Relaxed surfaces of Si5Mo19B16 (Pmm2)

Miller indices refer to the conventional cell with roughly a = 3.1 Å, b = 3.1 Å, c = 44.7 Å. A slab's termination, or an adsorbate's site, needn't be the most stable one. Unless it was free, the lattice is the bulk crystal's, which may come from another functional.

A (001) slab (32 B, 38 Mo and 10 Si atoms), relaxed in RPBE with the first 70 atoms held:
80
Lattice="4.4538 0 0 -0.0035 4.4538 0 0 0 59.659" pbc="T T F"
B 3.339 1.113 10.631
B 1.111 3.34 10.631
Mo 1.113 1.113 11.367
Mo 3.338 3.34 11.367
Mo 3.339 1.113 13.157
Mo 1.111 3.34 13.157
B 1.113 1.113 13.873
B 3.338 3.34 13.873
B 0 0 14.908
B 2.225 2.227 14.908
Mo 2.227 0 15.608
Mo -0.002 2.227 15.608
Mo 0 0 17.428
Mo 2.225 2.227 17.428
B 2.227 0 18.131
B -0.002 2.227 18.131
B 1.113 1.113 19.166
B 3.338 3.34 19.166
Mo 3.339 1.113 19.873
Mo 1.111 3.34 19.873
Mo 1.113 1.113 21.687
Mo 3.338 3.34 21.687
B 3.339 1.113 22.394
B 1.111 3.34 22.394
B 2.227 0 23.429
B -0.002 2.227 23.429
Mo 0 0 24.133
Mo 2.225 2.227 24.133
Mo 2.227 0 25.949
Mo -0.002 2.227 25.949
B 0 0 26.654
B 2.225 2.227 26.654
B 3.339 1.113 27.69
B 1.111 3.34 27.69
Mo 1.113 1.113 28.396
Mo 3.338 3.34 28.396
Mo 3.339 1.113 30.21
Mo 1.111 3.34 30.21
B 1.113 1.113 30.916
B 3.338 3.34 30.916
B 0 0 31.95
B 2.225 2.227 31.95
Mo 2.227 0 32.656
Mo -0.002 2.227 32.656
Mo 0 0 34.471
Mo 2.225 2.227 34.471
B 2.227 0 35.179
B -0.002 2.227 35.179
B 1.113 1.113 36.212
B 3.338 3.34 36.212
Mo 3.339 1.113 36.92
Mo 1.111 3.34 36.92
Mo 1.113 1.113 38.732
Mo 3.338 3.34 38.732
B 3.339 1.113 39.446
B 1.111 3.34 39.446
B 2.227 0 40.463
B -0.002 2.227 40.463
Mo 0 0 41.196
Mo 2.225 2.227 41.196
Mo 2.227 0 42.975
Mo -0.002 2.227 42.975
Si 0 0 44.231
Si 2.225 2.227 44.231
Si 2.227 0 45.629
Si -0.002 2.227 45.629
Mo 0 0 46.956
Mo 2.225 2.227 46.956
Si 2.227 0 48.298
Si -0.002 2.227 48.298
Si 0 0 7.529
Mo 2.227 0 8.918
Mo -0.002 2.227 8.918
B 2.225 2.227 9.588
B 0 0 9.674
Si 2.225 2.227 49.604
Si 0 0 49.725
Mo 2.227 0 50.893
Mo -0.002 2.227 50.893
Si 2.225 2.227 52.107

A (001) slab with O added as an adsorbate (64 B, 76 Mo, 1 O and 20 Si atoms), relaxed in RPBE with the first 150 atoms held:
161
Lattice="4.4503 4.4538 0 -4.4573 4.4538 0 0 0 59.659" pbc="T T F"
Si 0 0 6.279
Si -0.003 4.454 6.279
Mo -0.002 2.227 7.668
Mo -2.23 4.454 7.668
Mo 2.223 4.454 7.668
Mo -0.005 6.681 7.668
B -2.229 2.227 8.338
B 2.225 2.227 8.338
B 0 0 8.424
B -0.003 4.454 8.424
B -1.114 1.113 9.381
B -3.343 3.34 9.381
B 1.111 3.34 9.381
B -1.118 5.567 9.381
Mo 1.113 1.113 10.117
Mo -1.116 3.34 10.117
Mo 3.338 3.34 10.117
Mo 1.109 5.567 10.117
Mo -1.114 1.113 11.907
Mo -3.343 3.34 11.907
Mo 1.111 3.34 11.907
Mo -1.118 5.567 11.907
B 1.113 1.113 12.623
B -1.116 3.34 12.623
B 3.338 3.34 12.623
B 1.109 5.567 12.623
B 0 0 13.658
B -2.229 2.227 13.658
B 2.225 2.227 13.658
B -0.003 4.454 13.658
Mo -0.002 2.227 14.358
Mo -2.23 4.454 14.358
Mo 2.223 4.454 14.358
Mo -0.005 6.681 14.358
Mo 0 0 16.178
Mo -2.229 2.227 16.178
Mo 2.225 2.227 16.178
Mo -0.003 4.454 16.178
B -0.002 2.227 16.881
B -2.23 4.454 16.881
B 2.223 4.454 16.881
B -0.005 6.681 16.881
B 1.113 1.113 17.916
B -1.116 3.34 17.916
B 3.338 3.34 17.916
B 1.109 5.567 17.916
Mo -1.114 1.113 18.623
Mo -3.343 3.34 18.623
Mo 1.111 3.34 18.623
Mo -1.118 5.567 18.623
Mo 1.113 1.113 20.437
Mo -1.116 3.34 20.437
Mo 3.338 3.34 20.437
Mo 1.109 5.567 20.437
B -1.114 1.113 21.144
B -3.343 3.34 21.144
B 1.111 3.34 21.144
B -1.118 5.567 21.144
B -0.002 2.227 22.179
B -2.23 4.454 22.179
B 2.223 4.454 22.179
B -0.005 6.681 22.179
Mo 0 0 22.883
Mo -2.229 2.227 22.883
Mo 2.225 2.227 22.883
Mo -0.003 4.454 22.883
Mo -0.002 2.227 24.699
Mo -2.23 4.454 24.699
Mo 2.223 4.454 24.699
Mo -0.005 6.681 24.699
B 0 0 25.404
B -2.229 2.227 25.404
B 2.225 2.227 25.404
B -0.003 4.454 25.404
B -1.114 1.113 26.44
B -3.343 3.34 26.44
B 1.111 3.34 26.44
B -1.118 5.567 26.44
Mo 1.113 1.113 27.146
Mo -1.116 3.34 27.146
Mo 3.338 3.34 27.146
Mo 1.109 5.567 27.146
Mo -1.114 1.113 28.96
Mo -3.343 3.34 28.96
Mo 1.111 3.34 28.96
Mo -1.118 5.567 28.96
B 1.113 1.113 29.666
B -1.116 3.34 29.666
B 3.338 3.34 29.666
B 1.109 5.567 29.666
B 0 0 30.7
B -2.229 2.227 30.7
B 2.225 2.227 30.7
B -0.003 4.454 30.7
Mo -0.002 2.227 31.406
Mo -2.23 4.454 31.406
Mo 2.223 4.454 31.406
Mo -0.005 6.681 31.406
Mo 0 0 33.221
Mo -2.229 2.227 33.221
Mo 2.225 2.227 33.221
Mo -0.003 4.454 33.221
B -0.002 2.227 33.929
B -2.23 4.454 33.929
B 2.223 4.454 33.929
B -0.005 6.681 33.929
B 1.113 1.113 34.962
B -1.116 3.34 34.962
B 3.338 3.34 34.962
B 1.109 5.567 34.962
Mo -1.114 1.113 35.67
Mo -3.343 3.34 35.67
Mo 1.111 3.34 35.67
Mo -1.118 5.567 35.67
Mo 1.113 1.113 37.482
Mo -1.116 3.34 37.482
Mo 3.338 3.34 37.482
Mo 1.109 5.567 37.482
B -1.114 1.113 38.196
B -3.343 3.34 38.196
B 1.111 3.34 38.196
B -1.118 5.567 38.196
B -0.002 2.227 39.213
B -2.23 4.454 39.213
B 2.223 4.454 39.213
B -0.005 6.681 39.213
Mo 0 0 39.946
Mo -2.229 2.227 39.946
Mo 2.225 2.227 39.946
Mo -0.003 4.454 39.946
Mo -0.002 2.227 41.725
Mo -2.23 4.454 41.725
Mo 2.223 4.454 41.725
Mo -0.005 6.681 41.725
Si 0 0 42.981
Si -2.229 2.227 42.981
Si 2.225 2.227 42.981
Si -0.003 4.454 42.981
Si -0.002 2.227 44.379
Si -2.23 4.454 44.379
Si 2.223 4.454 44.379
Si -0.005 6.681 44.379
Mo 0 0 45.706
Mo -2.229 2.227 45.706
Mo 2.225 2.227 45.706
Mo -0.003 4.454 45.706
Si -0.002 2.227 47.048
Si -2.23 4.454 47.048
Si 2.223 4.454 47.048
Si -0.005 6.681 47.048
Si -2.241 2.24 48.351
Si 2.222 2.23 48.356
Si -4.434 4.43 48.45
Si -0.007 4.457 48.465
Mo -2.227 4.452 49.637
Mo -0.003 6.677 49.637
Mo 0.009 2.228 49.67
Mo 2.223 4.443 49.67
Si -2.192 6.641 50.867
Si -2.372 2.37 50.968
O -1.182 1.181 51.195

A (001) slab with O added as an adsorbate (64 B, 76 Mo, 1 O and 20 Si atoms), relaxed in RPBE with the first 146 atoms held:
161
Lattice="4.4503 4.4538 0 -4.4573 4.4538 0 0 0 59.659" pbc="T T F"
Si -2.229 2.227 6.301
Si 2.225 2.227 6.301
Mo -0.002 2.227 7.516
Mo -2.23 4.454 7.516
Mo 2.223 4.454 7.516
Mo -0.005 6.681 7.516
Si 0 0 8.684
Si -0.003 4.454 8.684
Si -2.229 2.227 8.805
Si 2.225 2.227 8.805
Si -0.002 2.227 10.111
Si -2.23 4.454 10.111
Si 2.223 4.454 10.111
Si -0.005 6.681 10.111
Mo 0 0 11.453
Mo -2.229 2.227 11.453
Mo 2.225 2.227 11.453
Mo -0.003 4.454 11.453
Si -0.002 2.227 12.78
Si -2.23 4.454 12.78
Si 2.223 4.454 12.78
Si -0.005 6.681 12.78
Si 0 0 14.178
Si -2.229 2.227 14.178
Si 2.225 2.227 14.178
Si -0.003 4.454 14.178
Mo -0.002 2.227 15.434
Mo -2.23 4.454 15.434
Mo 2.223 4.454 15.434
Mo -0.005 6.681 15.434
Mo 0 0 17.213
Mo -2.229 2.227 17.213
Mo 2.225 2.227 17.213
Mo -0.003 4.454 17.213
B -0.002 2.227 17.946
B -2.23 4.454 17.946
B 2.223 4.454 17.946
B -0.005 6.681 17.946
B -1.114 1.113 18.963
B -3.343 3.34 18.963
B 1.111 3.34 18.963
B -1.118 5.567 18.963
Mo 1.113 1.113 19.677
Mo -1.116 3.34 19.677
Mo 3.338 3.34 19.677
Mo 1.109 5.567 19.677
Mo -1.114 1.113 21.489
Mo -3.343 3.34 21.489
Mo 1.111 3.34 21.489
Mo -1.118 5.567 21.489
B 1.113 1.113 22.197
B -1.116 3.34 22.197
B 3.338 3.34 22.197
B 1.109 5.567 22.197
B -0.002 2.227 23.23
B -2.23 4.454 23.23
B 2.223 4.454 23.23
B -0.005 6.681 23.23
Mo 0 0 23.938
Mo -2.229 2.227 23.938
Mo 2.225 2.227 23.938
Mo -0.003 4.454 23.938
Mo -0.002 2.227 25.753
Mo -2.23 4.454 25.753
Mo 2.223 4.454 25.753
Mo -0.005 6.681 25.753
B 0 0 26.459
B -2.229 2.227 26.459
B 2.225 2.227 26.459
B -0.003 4.454 26.459
B 1.113 1.113 27.493
B -1.116 3.34 27.493
B 3.338 3.34 27.493
B 1.109 5.567 27.493
Mo -1.114 1.113 28.199
Mo -3.343 3.34 28.199
Mo 1.111 3.34 28.199
Mo -1.118 5.567 28.199
Mo 1.113 1.113 30.013
Mo -1.116 3.34 30.013
Mo 3.338 3.34 30.013
Mo 1.109 5.567 30.013
B -1.114 1.113 30.719
B -3.343 3.34 30.719
B 1.111 3.34 30.719
B -1.118 5.567 30.719
B 0 0 31.755
B -2.229 2.227 31.755
B 2.225 2.227 31.755
B -0.003 4.454 31.755
Mo -0.002 2.227 32.46
Mo -2.23 4.454 32.46
Mo 2.223 4.454 32.46
Mo -0.005 6.681 32.46
Mo 0 0 34.276
Mo -2.229 2.227 34.276
Mo 2.225 2.227 34.276
Mo -0.003 4.454 34.276
B -0.002 2.227 34.98
B -2.23 4.454 34.98
B 2.223 4.454 34.98
B -0.005 6.681 34.98
B -1.114 1.113 36.015
B -3.343 3.34 36.015
B 1.111 3.34 36.015
B -1.118 5.567 36.015
Mo 1.113 1.113 36.722
Mo -1.116 3.34 36.722
Mo 3.338 3.34 36.722
Mo 1.109 5.567 36.722
Mo -1.114 1.113 38.536
Mo -3.343 3.34 38.536
Mo 1.111 3.34 38.536
Mo -1.118 5.567 38.536
B 1.113 1.113 39.243
B -1.116 3.34 39.243
B 3.338 3.34 39.243
B 1.109 5.567 39.243
B -0.002 2.227 40.278
B -2.23 4.454 40.278
B 2.223 4.454 40.278
B -0.005 6.681 40.278
Mo 0 0 40.981
Mo -2.229 2.227 40.981
Mo 2.225 2.227 40.981
Mo -0.003 4.454 40.981
Mo -0.002 2.227 42.801
Mo -2.23 4.454 42.801
Mo 2.223 4.454 42.801
Mo -0.005 6.681 42.801
B 0 0 43.501
B -2.229 2.227 43.501
B 2.225 2.227 43.501
B -0.003 4.454 43.501
B 1.113 1.113 44.536
B -1.116 3.34 44.536
B 3.338 3.34 44.536
B 1.109 5.567 44.536
Mo -1.114 1.113 45.252
Mo -3.343 3.34 45.252
Mo 1.111 3.34 45.252
Mo -1.118 5.567 45.252
Mo 1.113 1.113 47.042
Mo -1.116 3.34 47.042
Mo 3.338 3.34 47.042
Mo 1.109 5.567 47.042
B -1.12 1.137 47.792
B -3.319 3.335 47.792
B 1.105 3.324 47.787
B -1.134 5.562 47.787
B 4.439 4.442 48.735
B -2.209 2.247 48.828
B 2.25 2.252 48.787
B -0.034 4.423 48.752
Mo 0.064 2.181 49.529
Mo -2.277 4.52 49.529
Mo 2.225 4.454 49.488
Mo -0.005 6.682 49.488
Si 0.032 4.489 50.882
Si 4.275 4.278 50.988
O 0.997 0.997 51.252
